Relaxed surfaces of Rh4Pt2Be5 (I4mm)

Miller indices refer to the conventional cell with roughly a = 2.8 Å, c = 31.3 Å. A slab's termination, or an adsorbate's site, needn't be the most stable one. Unless it was free, the lattice is the bulk crystal's, which may come from another functional.

A (001) slab (5 Be, 2 Pt and 4 Rh atoms), relaxed in RPBE with the first 5 atoms held:
11
Lattice="2.8072 0 0 0 2.8072 0 0 0 28.3547" pbc="T T F"
Be 1.404 1.404 11.269
Pt 0 0 12.765
Be 1.404 1.404 14.269
Rh 0 0 15.601
Be 1.404 1.404 16.986
Rh 0 0 7.228
Be 1.404 1.404 8.558
Rh 0 0 9.936
Rh 0 0 18.358
Be 1.404 1.404 19.789
Pt 0 0 21.133

A (001) slab with N added as an adsorbate (20 Be, 1 N, 8 Pt and 16 Rh atoms), relaxed in RPBE with the first 32 atoms held:
45
Lattice="5.6145 0 0 0 5.6145 0 0 0 28.3547" pbc="T T F"
Pt 0 0 5.972
Pt 2.807 0 5.972
Pt 0 2.807 5.972
Pt 2.807 2.807 5.972
Be 1.404 1.404 7.316
Be 4.211 1.404 7.316
Be 1.404 4.211 7.316
Be 4.211 4.211 7.316
Rh 0 0 8.746
Rh 2.807 0 8.746
Rh 0 2.807 8.746
Rh 2.807 2.807 8.746
Be 1.404 1.404 10.118
Be 4.211 1.404 10.118
Be 1.404 4.211 10.118
Be 4.211 4.211 10.118
Rh 0 0 11.503
Rh 2.807 0 11.503
Rh 0 2.807 11.503
Rh 2.807 2.807 11.503
Be 1.404 1.404 12.836
Be 4.211 1.404 12.836
Be 1.404 4.211 12.836
Be 4.211 4.211 12.836
Pt 0 0 14.34
Pt 2.807 0 14.34
Pt 0 2.807 14.34
Pt 2.807 2.807 14.34
Be 1.404 1.404 15.835
Be 4.211 1.404 15.835
Be 1.404 4.211 15.835
Be 4.211 4.211 15.835
Rh 0 0 17.163
Rh 2.807 0 17.162
Rh 0 2.807 17.162
Rh 2.807 2.807 17.162
Be 1.404 1.404 18.466
Be 4.211 4.211 18.509
Be 4.211 1.404 18.557
Be 1.404 4.211 18.557
Rh 0.016 0.016 19.916
Rh 2.792 0.015 19.916
Rh 0.015 2.792 19.916
Rh 2.791 2.791 19.916
N 4.211 4.211 20.389

A (001) slab with O added as an adsorbate (20 Be, 1 O, 8 Pt and 16 Rh atoms), relaxed in RPBE with the first 32 atoms held:
45
Lattice="5.6145 0 0 0 5.6145 0 0 0 28.3547" pbc="T T F"
Pt 0 0 5.972
Pt 2.807 0 5.972
Pt 0 2.807 5.972
Pt 2.807 2.807 5.972
Be 1.404 1.404 7.316
Be 4.211 1.404 7.316
Be 1.404 4.211 7.316
Be 4.211 4.211 7.316
Rh 0 0 8.746
Rh 2.807 0 8.746
Rh 0 2.807 8.746
Rh 2.807 2.807 8.746
Be 1.404 1.404 10.118
Be 4.211 1.404 10.118
Be 1.404 4.211 10.118
Be 4.211 4.211 10.118
Rh 0 0 11.503
Rh 2.807 0 11.503
Rh 0 2.807 11.503
Rh 2.807 2.807 11.503
Be 1.404 1.404 12.836
Be 4.211 1.404 12.836
Be 1.404 4.211 12.836
Be 4.211 4.211 12.836
Pt 0 0 14.34
Pt 2.807 0 14.34
Pt 0 2.807 14.34
Pt 2.807 2.807 14.34
Be 1.404 1.404 15.835
Be 4.211 1.404 15.835
Be 1.404 4.211 15.835
Be 4.211 4.211 15.835
Rh 0.005 0.005 17.166
Rh 2.803 0.005 17.166
Rh 0.005 2.803 17.166
Rh 2.803 2.803 17.166
Be 4.211 4.211 18.447
Be 1.404 1.404 18.585
Be 4.211 1.404 18.556
Be 1.404 4.211 18.556
Rh 2.852 2.852 19.909
Rh 5.569 2.852 19.909
Rh 2.852 5.569 19.909
Rh 5.569 5.569 19.909
O 1.404 1.404 20.519
